Relaxed surfaces of SrCaCrF7 (Pnma)

Miller indices refer to the conventional cell with roughly a = 8.1 Å, b = 7.4 Å, c = 10.0 Å. A slab's termination, or an adsorbate's site, needn't be the most stable one. Unless it was free, the lattice is the bulk crystal's, which may come from another functional.

A (010) slab (4 Ca, 4 Cr, 28 F and 4 Sr atoms, net moment 12 μB), relaxed in r2SCAN:
40
Lattice="7.9326 0 0 0 9.8398 0 0 0 21.7477" pbc="T T F"
F 6.687 6.694 7.735
F 2.721 8.066 7.735
F 1.632 0.887 7.895
F 5.598 4.032 7.895
F 4.151 0.292 8.763
F 0.185 4.628 8.763
F 6.724 1.348 9.028
F 2.757 3.572 9.028
Cr 6.334 5.363 9.012
Sr 2.241 6.038 8.974
Sr 6.207 8.722 8.974
Cr 2.368 9.397 9.012
Ca 4.718 2.45 9.267
Ca 0.751 2.47 9.267
F 4.64 6.156 9.29
F 0.673 8.603 9.29
F 7.039 6.623 10.314
F 3.072 8.136 10.314
F 2.034 0.892 10.401
F 6 4.028 10.401
F 1.933 5.812 11.347
F 5.899 8.948 11.347
F 4.86 1.703 11.434
F 0.894 3.216 11.434
F 7.259 1.237 12.457
F 3.293 3.683 12.457
Ca 3.215 7.39 12.481
Ca 7.181 7.369 12.481
Cr 5.565 0.443 12.736
Cr 1.598 4.477 12.736
F 5.175 6.267 12.719
F 1.209 8.492 12.719
Sr 1.725 1.118 12.774
Sr 5.692 3.802 12.774
F 7.748 5.212 12.985
F 3.782 9.548 12.985
F 2.334 5.807 13.853
F 6.301 8.952 13.853
F 5.212 1.774 14.013
F 1.246 3.146 14.013

A (010) slab with CO added as an adsorbate (1 C, 4 Ca, 4 Cr, 28 F, 1 O and 4 Sr atoms, net moment 12 μB), relaxed in r2SCAN with the first 20 atoms held:
42
Lattice="7.9326 0 0 0 9.8398 0 0 0 21.7477" pbc="T T F"
F 6.687 6.694 6.485
F 2.721 8.066 6.485
F 1.632 0.887 6.645
F 5.598 4.032 6.645
F 4.151 0.292 7.513
F 0.185 4.628 7.513
Sr 2.241 6.038 7.724
Sr 6.207 8.722 7.724
F 6.724 1.348 7.778
F 2.757 3.572 7.778
Cr 6.334 5.363 7.762
Cr 2.368 9.397 7.762
Ca 4.718 2.45 8.017
Ca 0.751 2.47 8.017
F 4.64 6.156 8.04
F 0.673 8.603 8.04
F 7.039 6.623 9.064
F 3.072 8.136 9.064
F 2.034 0.892 9.151
F 6 4.028 9.151
F 1.936 5.801 10.093
F 5.93 8.975 10.094
F 4.857 1.714 10.187
F 0.893 3.215 10.186
F 3.281 3.684 11.246
Ca 3.195 7.383 11.227
Ca 7.165 7.372 11.232
F 7.232 1.281 11.255
Cr 5.55 0.449 11.488
Sr 1.71 1.113 11.548
Sr 5.688 3.793 11.521
Cr 1.582 4.479 11.489
F 5.16 6.266 11.469
F 1.191 8.485 11.468
F 7.731 5.217 11.72
F 3.781 9.53 11.695
F 2.303 5.817 12.611
F 6.279 8.957 12.609
F 5.155 1.765 12.778
F 1.2 3.171 12.776
C 2.714 1.087 14.355
O 3.165 1.286 15.365

A (111) slab (12 Ca, 12 Cr, 84 F and 12 Sr atoms, net moment 36 μB), relaxed in r2SCAN+U with the first 48 atoms held:
120
Lattice="10.7812 0 0 4.9402 11.2171 0 0 0 29.6708" pbc="T T F"
Ca 10.86 10.063 11.936
Sr 10.867 0.209 12.216
F 8.373 5.365 12.416
F 5.292 4.851 12.465
F 12.288 8.425 12.539
F 4.588 8.938 12.49
Sr 4.854 2.363 12.739
Ca 9.802 3.726 13.019
Sr 7.947 7.697 13.241
F 6.407 0.54 13.371
F 6.802 10.335 13.481
F 11.35 5.41 13.605
F 3.486 6.548 13.589
F 11.294 2.166 13.73
F 9.337 9.766 13.737
F 13.942 10.965 13.702
F 8.212 2.403 14.189
F 3.464 3.899 14.21
Ca 13.78 8.671 14.236
F 3.49 1.142 14.336
Cr 4.776 5.3 14.259
F 6.081 6.697 14.434
Cr 7.696 0.652 14.783
F 5.999 3.992 14.827
F 9.722 7.225 14.844
Cr 8.025 10.566 14.888
F 9.641 4.52 15.237
F 12.232 10.075 15.335
Ca 1.941 2.546 15.435
Cr 10.946 5.917 15.412
F 12.258 7.318 15.461
F 7.509 8.814 15.482
F 6.384 1.451 15.934
F 4.428 9.051 15.94
F 1.78 0.252 15.968
F 12.235 4.669 16.082
F 4.371 5.807 16.066
F 8.919 0.882 16.19
F 9.315 10.678 16.3
Sr 7.775 3.52 16.429
Ca 5.919 7.491 16.652
Sr 10.867 8.854 16.932
F 3.433 2.793 17.131
F 11.133 2.279 17.181
F 10.429 6.366 17.206
F 7.348 5.852 17.255
Sr 4.854 11.008 17.455
Ca 4.862 1.154 17.734
F 13.553 8.161 7.701
F 10.287 7.214 7.912
Ca 3.927 6.479 8.44
F 11.548 2.991 8.476
Sr 12.99 10.262 8.622
F 6.844 1.286 8.726
F 8.584 9.311 8.729
Sr 10.253 4.946 8.802
F 5.496 8.026 8.912
F 3.254 2.146 9.01
F 5.437 5.094 9.033
F 9.344 1.05 9.097
F 2.268 4.996 9.267
F 8.366 3.651 9.496
Cr 9.665 7.97 9.525
F 8.428 6.485 9.563
F 11.032 9.325 9.68
Ca 7.971 11.204 9.702
Cr 1.952 3.146 9.929
Cr 7.983 1.838 10.121
F 14.722 9.846 10.189
F 10.877 6.725 10.386
F 3.738 7.154 10.573
F 1.52 1.44 10.686
Ca 6.848 5.091 10.672
Cr 5.135 8.49 10.698
F 6.454 9.897 10.757
F 7.568 0.111 10.876
F 11.287 4.055 10.963
F 6.647 2.788 11.165
F 4.425 0.414 11.301
F 9.153 8.61 11.276
F 3.063 3.567 11.414
F 6.386 7.221 11.389
F 9.284 2.1 11.557
Sr 12.765 6.033 11.752
Sr 2.957 5.184 17.918
F 6.437 9.117 18.114
F 9.336 3.996 18.282
F 12.658 7.65 18.257
F 6.568 2.607 18.395
F 11.296 10.803 18.37
F 9.074 8.429 18.505
F 4.435 7.162 18.707
F 8.153 11.106 18.795
F 9.268 1.321 18.914
Cr 10.586 2.727 18.973
Ca 8.873 6.126 18.999
F 14.202 9.777 18.985
F 11.983 4.064 19.098
F 4.844 4.493 19.285
F 1 1.371 19.482
Cr 7.738 9.379 19.55
Cr 13.769 8.071 19.742
Ca 7.75 0.013 19.968
F 4.689 1.892 19.99
Cr 6.056 3.248 20.146
F 7.294 4.732 20.107
F 7.356 7.566 20.175
F 13.454 6.222 20.404
F 10.284 6.123 20.638
F 6.378 10.167 20.574
F 12.467 9.072 20.661
F 10.225 3.191 20.758
F 7.138 1.906 20.942
Sr 5.468 6.272 20.869
F 8.878 9.931 20.945
Sr 2.732 0.955 21.049
Ca 11.794 4.738 21.231
F 4.173 8.226 21.195
F 5.435 4.003 21.759
F 2.168 3.056 21.97

A (010) slab (8 Ca, 8 Cr, 56 F and 8 Sr atoms, net moment 24 μB), relaxed in r2SCAN+U:
80
Lattice="7.9356 0 0 0 9.8472 0 0 0 29.0476" pbc="T T F"
F 1.743 0.873 7.846
F 5.711 4.051 7.846
F 6.816 6.712 7.753
F 2.848 8.059 7.753
F 4.189 0.28 8.854
F 0.221 4.644 8.854
F 6.775 1.344 8.996
F 2.807 3.579 8.996
Cr 6.366 5.395 9.015
Sr 2.265 6.068 9.011
Sr 6.232 8.703 9.011
Cr 2.398 9.376 9.015
Ca 0.81 2.46 9.167
Ca 4.778 2.464 9.167
F 4.669 6.215 9.173
F 0.701 8.556 9.173
F 1.94 0.849 10.368
F 5.908 4.075 10.368
F 6.962 6.666 10.375
F 2.994 8.105 10.375
F 4.801 1.788 11.374
F 0.834 3.136 11.374
F 1.987 5.701 11.398
F 5.954 9.07 11.398
F 7.058 1.407 12.646
F 3.091 3.517 12.646
Ca 6.95 7.316 12.648
Ca 2.982 7.455 12.648
Cr 5.394 0.535 12.697
Sr 1.535 1.067 12.736
Sr 5.503 3.856 12.736
Cr 1.427 4.388 12.697
F 7.611 5.153 12.74
F 4.919 6.296 12.71
F 0.951 8.475 12.71
F 3.643 9.618 12.74
F 2.077 5.699 13.932
F 6.045 9.072 13.932
F 4.895 1.793 14.059
F 0.927 3.131 14.059
F 7.009 6.716 14.989
F 3.041 8.054 14.989
F 1.891 0.775 15.116
F 5.858 4.148 15.116
F 4.293 0.229 16.308
F 6.984 1.373 16.338
F 3.017 3.551 16.338
F 0.325 4.695 16.308
Sr 2.432 5.991 16.312
Sr 6.4 8.78 16.312
Ca 4.954 2.392 16.4
Ca 0.986 2.531 16.4
Cr 6.509 5.459 16.351
F 4.845 6.33 16.402
F 0.877 8.44 16.402
Cr 2.541 9.312 16.351
F 1.981 0.777 17.65
F 5.949 4.146 17.65
F 7.102 6.712 17.674
F 3.134 8.059 17.674
F 4.941 1.742 18.672
F 0.973 3.181 18.672
F 2.028 5.772 18.68
F 5.996 8.999 18.68
F 7.234 1.292 19.874
F 3.266 3.632 19.874
Ca 3.157 7.384 19.881
Ca 7.125 7.387 19.881
Cr 5.537 0.471 20.033
Sr 1.703 1.144 20.036
Sr 5.671 3.779 20.036
Cr 1.569 4.452 20.033
F 5.128 6.268 20.052
F 1.16 8.503 20.052
F 7.714 5.203 20.194
F 3.747 9.567 20.194
F 2.225 5.797 21.201
F 6.193 8.974 21.201
F 5.088 1.788 21.295
F 1.12 3.136 21.295

A (013) slab (16 Ca, 16 Cr, 112 F and 16 Sr atoms, net moment 48 μB), relaxed in r2SCAN+U:
160
Lattice="7.9356 0 0 0 24.0066 0 0 0 27.2746" pbc="T T F"
F 3.43 1.919 7.756
F 0.538 13.922 7.756
F 6.16 3.447 8.092
F 5.744 15.45 8.092
F 3.934 4.989 8.198
F 0.034 16.992 8.198
F 2.483 7.934 8.51
F 6.57 9.153 8.508
F 1.485 19.937 8.51
F 5.333 21.156 8.508
F 0.801 1.107 8.576
F 3.166 13.11 8.576
Cr 5.671 5.062 8.849
Cr 6.233 17.066 8.849
F 7.495 5.516 8.913
F 0.863 11.572 8.894
F 4.408 17.519 8.913
F 3.104 23.576 8.894
Sr 6.376 1.266 8.993
Sr 5.527 13.27 8.993
Ca 0.74 9.355 9.248
Ca 3.228 21.359 9.248
Cr 2.572 1.368 9.267
Sr 1.929 5.609 9.337
Ca 4.495 8.964 9.29
Cr 1.396 13.372 9.267
Sr 2.039 17.612 9.337
Ca 7.408 20.968 9.29
F 5.214 6.805 9.541
F 6.69 18.808 9.541
F 2.013 3.175 9.914
F 1.955 15.178 9.914
F 4.294 1.679 10.194
F 5.454 11.13 10.182
F 7.609 13.682 10.194
F 6.45 23.134 10.182
F 2.725 9.868 10.322
F 1.243 21.871 10.322
F 5.317 4.452 10.582
F 6.586 16.456 10.582
F 0.71 7.472 10.692
F 3.258 19.476 10.692
F 1.886 0.874 11.055
F 7.006 2.238 11.141
F 2.082 12.877 11.055
F 4.897 14.241 11.141
F 7.877 10.156 11.209
F 4.026 22.159 11.209
F 3.073 6.538 11.442
F 5.424 8.82 11.359
F 0.895 18.541 11.442
F 6.479 20.824 11.359
F 0.919 5.075 11.69
F 3.049 17.079 11.69
Cr 6.128 10.524 11.891
Cr 5.775 22.527 11.891
Ca 5.012 2.544 12.135
Ca 1.063 2.733 12.05
Sr 5.477 6.54 12.057
Ca 6.892 14.548 12.135
Ca 2.905 14.736 12.05
Sr 6.427 18.543 12.057
Cr 1.394 6.817 12.344
Cr 2.574 18.82 12.344
Sr 2.042 10.887 12.39
Sr 1.926 22.89 12.39
F 5.144 0.243 12.455
F 6.76 12.247 12.455
F 4.514 10.961 12.761
F 7.389 22.964 12.761
F 3.064 3.244 13.015
F 1.964 8.51 13.027
F 0.904 15.248 13.015
F 2.004 20.513 13.027
F 7.622 7.043 13.184
F 4.282 19.046 13.184
F 5.778 4.497 13.282
F 6.125 16.5 13.282
F 6.698 9.764 13.565
F 5.205 21.767 13.565
F 1.237 0.931 13.709
F 2.731 12.935 13.709
F 2.157 6.198 13.993
F 1.81 18.201 13.993
F 0.314 3.652 14.09
F 3.654 15.655 14.09
F 5.972 2.185 14.248
F 5.932 14.189 14.248
F 4.872 7.451 14.26
F 7.032 19.454 14.26
F 0.546 11.738 14.513
F 3.421 23.741 14.513
F 2.792 10.452 14.82
F 1.176 22.455 14.82
Cr 6.541 3.878 14.931
Sr 6.009 11.811 14.885
Cr 5.362 15.882 14.931
Sr 5.894 23.815 14.885
Ca 2.924 8.151 15.14
Ca 1.044 20.154 15.14
Sr 2.459 4.155 15.218
Ca 6.873 7.962 15.224
Sr 1.509 16.159 15.218
Ca 5.031 19.966 15.224
Cr 1.808 0.171 15.384
Cr 2.16 12.175 15.384
F 7.017 5.62 15.585
F 4.887 17.623 15.585
F 4.863 4.157 15.832
F 7.041 16.161 15.832
F 2.511 1.875 15.915
F 1.456 13.878 15.915
F 0.058 0.539 16.066
F 0.929 8.457 16.133
F 3.91 12.542 16.066
F 3.038 20.461 16.133
F 6.05 9.821 16.22
F 5.853 21.825 16.22
F 7.226 3.223 16.583
F 4.678 15.226 16.583
F 2.619 6.243 16.693
F 1.349 18.246 16.693
F 5.211 0.827 16.953
F 6.693 12.83 16.953
F 3.641 9.016 17.08
F 1.486 11.568 17.093
F 0.327 21.019 17.08
F 2.482 23.571 17.093
F 5.923 7.52 17.36
F 5.98 19.523 17.36
F 2.722 3.89 17.734
F 1.246 15.894 17.734
Sr 6.007 5.086 17.937
Sr 5.897 17.089 17.937
Ca 7.196 1.34 18.026
Ca 3.44 1.731 17.984
Cr 5.364 9.327 18.008
Ca 4.708 13.343 18.026
Ca 0.527 13.734 17.984
Cr 6.54 21.33 18.008
Sr 1.559 9.429 18.282
Sr 2.409 21.432 18.282
F 0.44 5.179 18.362
Cr 2.265 5.633 18.426
F 4.831 11.126 18.381
F 3.527 17.183 18.362
Cr 1.703 17.636 18.426
F 7.072 23.129 18.381
F 7.134 9.588 18.699
F 4.769 21.592 18.699
F 1.365 1.542 18.767
F 5.453 2.761 18.764
F 2.602 13.546 18.767
F 6.45 14.764 18.764
F 4.002 5.706 19.076
F 7.901 17.709 19.076
F 1.776 7.248 19.183
F 2.192 19.252 19.183
F 4.506 8.776 19.519
F 7.397 20.78 19.519

A (211) slab (16 Ca, 16 Cr, 112 F and 16 Sr atoms, net moment 48 μB), relaxed in r2SCAN+U:
160
Lattice="12.2568 0 0 3.5659 14.1593 0 0 0 29.4773" pbc="T T F"
F 6.235 13.353 8.117
F 11.038 5.69 8.164
F 13.265 7.543 8.194
F 6.394 0.958 8.596
F 7.613 3.522 8.729
F 14.858 11.799 8.809
Cr 11.572 7.35 8.909
F 6.249 8.449 8.876
F 11.962 1.63 9.09
F 3.736 7.544 9.234
Ca 4.781 12.14 9.167
Ca 9.088 5.098 9.274
F 11.806 9.182 9.393
F 9.721 7.314 9.455
F 9.029 10.377 9.464
Sr 4.303 0.11 9.555
F 11.827 12.626 9.565
F 4.942 2.786 9.718
Sr 14.393 9.338 9.711
Sr 13.737 13.914 9.659
F 7.193 6.258 9.791
Cr 5.436 7.047 9.753
Cr 6.807 2.234 9.898
F 2.415 1.643 10.122
F 8.593 1.596 10.278
F 4.304 10.332 10.382
F 12.149 6.674 10.496
Ca 10.799 10.994 10.543
F 3.961 13.774 10.485
Ca 3.134 3.857 10.642
F 4.771 5.443 10.605
F 6.479 12.479 10.571
Cr 0.562 1.514 10.744
Sr 8.112 8.629 10.676
F 0.871 3.411 11.04
F 10.091 4.438 11.078
F 6.11 0.993 11.191
F 7.21 3.471 11.357
F 5.674 7.905 11.369
F 13.061 10.509 11.363
F 8.954 12.384 11.406
F 11.061 1.51 11.495
F 2.252 5.663 11.891
F 13.932 13.08 11.876
F 2.962 8.365 11.976
F 10.099 9.338 11.965
F 7.033 10.296 12.029
Ca 9.235 2.715 12.278
Cr 7.232 12.175 12.274
Sr 12.092 5.191 12.409
F 7.875 6.745 12.422
F 1.237 1.129 12.522
Ca 4.739 9.793 12.508
F 7.389 14.096 12.511
F 3.959 3.303 12.583
F 11.473 12.082 12.608
Sr 5.947 4.877 12.876
Cr 13.306 11.626 12.892
F 2.899 11.111 12.994
F 5.484 12.001 13.015
F 12.901 7.479 13.103
Sr 9.918 13.819 13.245
Cr 2.489 7.014 13.257
F 10.378 6.515 13.483
F 8.296 1.159 13.57
F 10.95 3.4 13.611
F 4.329 6.547 13.57
F 8.359 4.512 13.674
Sr 3.684 13.38 13.816
Ca 2.967 1.712 13.865
Ca 11.057 8.769 13.868
F 8.104 11.94 13.913
Cr 8.586 6.369 14.122
F 12.817 10.186 14.054
F 5.795 9.237 14.407
F 13.528 12.835 14.381
F 1.955 5.696 14.505
F 8.853 8.222 14.545
F 1.131 2.99 14.67
F 2.865 8.262 14.68
F 5.046 1.041 14.797
F 6.78 6.313 14.807
F 11.315 1.082 14.932
F 5.957 3.608 14.972
F 2.117 0.067 15.07
F 10.206 10.628 15.097
Cr 11.583 2.934 15.355
F 10.918 13.276 15.423
Ca 9.111 0.534 15.609
Ca 4.944 7.592 15.612
F 3.373 11.523 15.564
Sr 7.793 10.083 15.662
F 11.809 4.791 15.803
F 3.583 2.757 15.907
F 9.218 5.903 15.866
F 11.872 8.145 15.907
F 9.79 2.788 15.994
Cr 5.423 2.29 16.22
Sr 13.816 9.644 16.233
F 7.268 1.824 16.375
F 5.993 11.462 16.462
F 8.578 12.351 16.483
Sr 1.965 4.426 16.602
Cr 10.428 11.837 16.585
F 3.952 6.001 16.894
F 12.262 11.381 16.87
F 6.675 8.174 16.955
F 4.088 9.367 16.966
Ca 6.739 13.67 16.97
F 12.293 2.558 17.055
Sr 8.076 4.113 17.068
Ca 10.934 6.588 17.199
Cr 4.246 11.288 17.203
F 4.445 13.167 17.448
F 4.949 0.938 17.501
F 13.635 14.125 17.512
F 5.66 3.64 17.586
F 9.802 10.383 17.601
F 9.107 7.793 17.982
F 2.237 1.398 18.108
F 12.958 5.833 18.12
F 14.78 11.079 18.071
F 10.674 12.954 18.114
F 14.058 8.311 18.286
F 10.077 4.865 18.399
F 7.04 5.892 18.438
Cr 7.35 7.79 18.734
Sr 12.056 0.674 18.801
Ca 4.777 5.447 18.835
F 3.141 3.861 18.872
F 4.998 10.984 18.906
Ca 12.935 12.469 18.935
F 8.019 2.629 18.981
F 7.516 9.689 18.993
F 7.173 13.13 19.095
F 11.576 7.707 19.2
F 5.496 7.661 19.355
Cr 13.361 7.069 19.579
Cr 2.475 2.257 19.725
F 12.975 3.046 19.686
F 2.97 6.518 19.76
Sr 9.997 9.548 19.818
Sr 9.341 14.125 19.767
Sr 3.608 9.193 19.922
F 11.907 10.836 19.912
F 10.447 1.99 20.022
F 14.705 13.086 20.014
F 8.362 0.122 20.085
F 4.176 1.76 20.243
Ca 11.08 4.205 20.203
Ca 6.696 11.323 20.311
F 8.206 7.673 20.388
F 1.662 0.854 20.601
Cr 8.597 1.953 20.568
F 12.555 5.782 20.748
F 8.876 11.664 20.669
F 13.775 8.345 20.881
F 6.903 1.761 21.283
F 9.13 3.614 21.313
F 5.242 10.11 21.36

A (100) slab (8 Ca, 8 Cr, 56 F and 8 Sr atoms, net moment 24 μB), relaxed in r2SCAN+U:
80
Lattice="7.298 0 0 0 9.8472 0 0 0 30.6767" pbc="T T F"
F 5.474 9.431 7.733
F 5.474 3.286 8.336
F 0.537 7.899 8.279
F 3.112 7.899 8.279
Ca 5.474 7.448 8.456
F 1.825 3.829 8.671
Cr 1.825 9.176 8.831
F 0.582 0.676 9.251
F 3.067 0.676 9.251
F 4.226 5.624 9.302
F 6.721 5.624 9.302
Sr 1.825 5.963 9.48
Sr 5.474 1.061 9.567
Cr 5.474 4.262 9.907
Ca 1.825 2.446 10.307
F 5.474 8.391 10.415
F 4.119 3.038 10.518
F 6.828 3.038 10.518
F 1.825 8.458 10.507
F 1.825 4.446 11.39
F 5.474 5.085 11.679
F 5.474 1.091 12.041
F 0.516 6.658 12.165
F 3.133 6.658 12.165
F 1.825 1.334 12.332
Ca 5.474 7.25 12.327
Cr 1.825 5.487 12.964
Sr 1.825 8.786 12.969
F 4.202 8.944 13.334
F 6.745 8.944 13.334
F 0.557 4.29 13.743
F 3.092 4.29 13.743
Cr 5.474 0.465 13.79
Sr 5.474 3.849 13.811
F 4.121 1.765 14.223
F 6.826 1.765 14.223
Ca 1.825 2.376 14.371
F 5.474 6.298 14.356
F 1.825 6.632 14.465
F 1.825 0.195 15.068
F 5.474 9.652 15.608
F 5.474 3.215 16.212
F 1.825 3.549 16.321
Ca 5.474 7.471 16.306
F 0.472 8.082 16.454
F 3.177 8.082 16.454
F 4.206 5.557 16.934
F 6.741 5.557 16.934
Sr 1.825 5.998 16.866
Cr 1.825 9.382 16.886
F 0.553 0.903 17.343
F 3.096 0.903 17.343
Sr 5.474 1.061 17.708
Cr 5.474 4.36 17.713
Ca 1.825 2.597 18.349
F 5.474 8.514 18.345
F 4.165 3.189 18.512
F 6.782 3.189 18.512
F 1.825 8.756 18.636
F 1.825 4.762 18.997
F 5.474 5.401 19.287
F 5.474 1.389 20.17
F 0.47 6.809 20.158
F 3.179 6.809 20.158
F 1.825 1.456 20.262
Ca 5.474 7.401 20.37
Cr 1.825 5.585 20.769
Sr 1.825 8.787 21.11
Sr 5.474 3.884 21.197
F 0.577 4.223 21.375
F 3.072 4.223 21.375
F 4.231 9.171 21.426
F 6.717 9.171 21.426
Cr 5.474 0.671 21.846
F 5.474 6.018 22.006
Ca 1.825 2.4 22.221
F 1.825 6.562 22.341
F 4.186 1.948 22.398
F 6.761 1.948 22.398
F 1.825 0.416 22.944

A (211) slab (16 Ca, 16 Cr, 112 F and 16 Sr atoms, net moment 48 μB), relaxed in r2SCAN+U:
160
Lattice="12.2568 0 0 3.5659 14.1593 0 0 0 30.8316" pbc="T T F"
F 6.573 12.907 7.705
Ca 10.87 11.109 8.299
F 13.045 10.867 8.597
F 6.74 10.436 8.816
F 9.05 12.266 8.779
F 2.146 5.736 9.337
F 10.422 9.365 9.287
Cr 7.134 12.246 9.285
F 3.37 8.282 9.379
F 14.264 13.195 9.522
Ca 4.811 9.914 9.835
F 7.623 6.624 9.929
F 5.347 12.168 10.021
F 11.567 12.305 10.021
F 7.429 14.055 10.045
F 4.295 3.198 10.194
Cr 13.402 11.72 10.277
Sr 6.033 4.731 10.51
Sr 12.312 5.181 10.458
F 12.973 7.585 10.461
F 2.916 10.996 10.496
Cr 2.586 7.063 10.6
F 10.35 6.499 10.844
F 11 3.26 10.871
F 4.365 6.435 11.003
F 7.812 11.628 11.031
F 7.809 0.825 11.121
Sr 9.669 13.379 11.101
F 8.349 4.54 11.209
Ca 3.178 1.723 11.266
Ca 11.041 8.728 11.272
F 12.734 10.242 11.345
Sr 3.722 13.248 11.363
Cr 8.529 6.365 11.554
F 5.734 9.279 11.711
F 1.16 2.959 11.789
F 1.927 5.804 11.916
F 13.603 12.689 11.942
F 8.863 8.241 11.965
F 2.929 8.298 12.048
F 5.13 1.098 12.239
F 11.347 1.001 12.267
F 6.767 6.349 12.337
F 2.157 0.098 12.506
F 10.145 10.701 12.472
Cr 11.606 2.851 12.6
F 6.197 3.682 12.644
Ca 9.08 0.578 12.845
Sr 7.7 10.122 12.934
F 11.855 4.749 12.974
Ca 4.93 7.592 13.02
F 3.63 11.618 13.07
F 11.094 13.132 13.086
F 3.671 2.854 13.251
F 9.231 5.885 13.307
F 11.893 8.133 13.27
F 9.873 2.748 13.382
Sr 13.857 9.701 13.535
F 8.591 12.473 13.634
Cr 5.478 2.31 13.683
Sr 1.993 4.447 13.919
F 7.276 1.718 13.961
Cr 10.331 11.737 14.091
F 6.074 11.405 14.228
F 12.43 2.498 14.264
F 3.987 5.98 14.285
F 6.686 8.308 14.281
F 4.066 9.409 14.284
F 12.068 11.063 14.502
Ca 6.661 13.658 14.526
Sr 8.183 4.002 14.62
Ca 10.909 6.577 14.596
F 4.826 0.932 14.83
Cr 4.247 11.239 14.804
F 9.975 0.005 14.951
F 9.477 10.361 15.026
F 5.702 3.516 15.155
F 13.151 6.209 15.162
F 4.478 13.111 15.21
F 14.662 11.286 15.336
F 9.072 7.73 15.495
F 6.999 5.905 15.622
F 2.21 1.34 15.677
F 10.583 12.807 15.67
F 14.257 8.654 15.805
F 10.193 4.851 15.881
F 3.085 3.924 16.001
Cr 7.231 7.777 16.027
Sr 11.986 0.854 16.212
Ca 12.825 12.438 16.236
Ca 4.816 5.357 16.305
F 11.666 7.952 16.33
F 7.411 9.607 16.547
F 7.49 13.035 16.546
F 7.738 2.358 16.568
F 5.403 7.611 16.604
F 4.792 10.707 16.551
Cr 13.403 7.278 16.741
Sr 5.918 0.409 16.913
F 12.892 3.138 16.871
Cr 2.433 2.546 17.148
F 2.886 6.542 17.198
Sr 9.877 9.314 17.296
F 10.296 2.108 17.449
F 14.503 13.13 17.525
F 4.24 2.002 17.581
F 11.841 10.883 17.562
F 12.641 5.884 17.745
F 7.847 7.397 17.762
Ca 6.547 11.424 17.811
F 8.313 0.107 17.858
Sr 3.777 8.893 17.897
Ca 11.088 4.278 17.987
F 1.714 1.174 18.188
Cr 8.562 2.005 18.231
F 5.755 4.758 18.326
F 13.589 8.314 18.36
F 4.71 12.666 18.494
F 2.781 3.758 18.593
F 8.822 3.855 18.564
F 8.548 10.717 18.783
F 10.131 6.326 18.89
F 14.871 10.774 18.867
F 9.55 13.211 18.916
F 6.751 1.897 19.042
F 5.744 9.736 19.12
Cr 15.205 12.65 19.278
Sr 7.756 5.767 19.469
F 11 8.773 19.486
F 11.819 0.316 19.623
Ca 4.734 3.133 19.566
Ca 12.693 10.287 19.56
F 12.359 4.031 19.711
Sr 1.808 5.637 19.73
F 3.665 7.387 19.801
F 7.112 12.58 19.829
F 9.168 1.596 19.961
F 13.384 12.516 19.988
Cr 8.891 11.952 20.232
Sr 1.878 0.125 20.322
F 8.561 8.02 20.335
F 10.761 11.43 20.371
Sr 11.422 13.834 20.373
F 3.617 1.658 20.637
Cr 10.332 7.295 20.555
F 4.049 4.96 20.787
F 12.168 6.71 20.811
F 6.13 6.847 20.811
F 3.854 12.391 20.903
Ca 6.667 9.102 20.997
F 9.47 5.82 21.309
Cr 4.343 6.77 21.547
F 13.313 9.65 21.544
F 8.108 10.734 21.452
F 9.332 13.279 21.495
F 4.738 8.579 22.016
F 2.427 6.749 22.052
F 10.689 8.148 22.235
Ca 12.864 7.907 22.533
F 4.904 6.108 23.127

A (001) slab (8 Ca, 8 Cr, 56 F and 8 Sr atoms, net moment 24 μB), relaxed in r2SCAN+U:
80
Lattice="7.298 0 0 0 7.9356 0 0 0 34.9733" pbc="T T F"
Ca 1.825 2.956 8.032
F 4.083 3.088 8.169
F 6.864 3.088 8.169
F 5.474 0.762 8.55
F 1.825 1.083 8.86
F 0.492 5.892 9.328
F 3.157 5.892 9.328
Sr 5.474 6.445 9.28
Cr 5.474 2.47 9.368
F 1.825 3.646 10.034
F 5.474 4.187 10.278
Cr 1.825 5.466 10.617
F 4.225 1.832 10.718
F 6.722 1.832 10.718
Sr 1.825 1.534 11.218
F 1.825 7.118 11.499
F 5.474 6.954 11.577
F 0.458 4.956 11.905
F 3.191 4.956 11.905
Ca 5.474 4.888 12.512
Ca 5.474 1.014 12.595
F 0.46 0.949 13.236
F 3.189 0.949 13.236
F 1.825 3.144 13.606
F 5.474 2.984 13.668
Sr 1.825 5.556 13.94
F 4.212 5.843 14.273
F 6.735 5.843 14.273
Cr 1.825 1.484 14.486
F 5.474 0.294 14.769
F 1.825 7.665 15.245
Cr 5.474 6.483 15.565
F 0.562 2.089 15.795
F 3.087 2.089 15.795
Sr 5.474 2.393 16.119
F 1.825 4.975 16.399
F 5.474 4.83 16.468
F 4.123 7.041 16.813
F 6.824 7.041 16.813
Ca 1.825 7.005 17.419
Ca 1.825 3.037 17.554
F 4.123 3.073 18.16
F 6.824 3.073 18.16
F 5.474 0.862 18.506
F 1.825 1.007 18.574
Sr 5.474 6.36 18.855
F 0.562 6.057 19.178
F 3.087 6.057 19.178
Cr 5.474 2.515 19.409
F 1.825 3.697 19.728
F 5.474 4.262 20.204
Cr 1.825 5.452 20.487
F 4.212 1.876 20.7
F 6.735 1.876 20.7
Sr 1.825 1.588 21.033
F 5.474 6.951 21.305
F 1.825 7.111 21.367
F 0.46 4.917 21.738
F 3.189 4.917 21.738
Ca 5.474 4.982 22.378
Ca 5.474 0.92 22.461
F 0.458 0.988 23.068
F 3.191 0.988 23.068
F 5.474 2.986 23.397
F 1.825 3.15 23.475
Sr 1.825 5.502 23.755
F 4.225 5.8 24.255
F 6.722 5.8 24.255
Cr 1.825 1.498 24.356
F 5.474 0.219 24.696
F 1.825 7.614 24.939
F 0.492 1.924 25.645
F 3.157 1.924 25.645
Cr 5.474 6.438 25.605
Sr 5.474 2.477 25.693
F 1.825 5.05 26.113
F 5.474 4.73 26.424
F 4.083 7.055 26.805
F 6.864 7.055 26.805
Ca 1.825 6.924 26.941
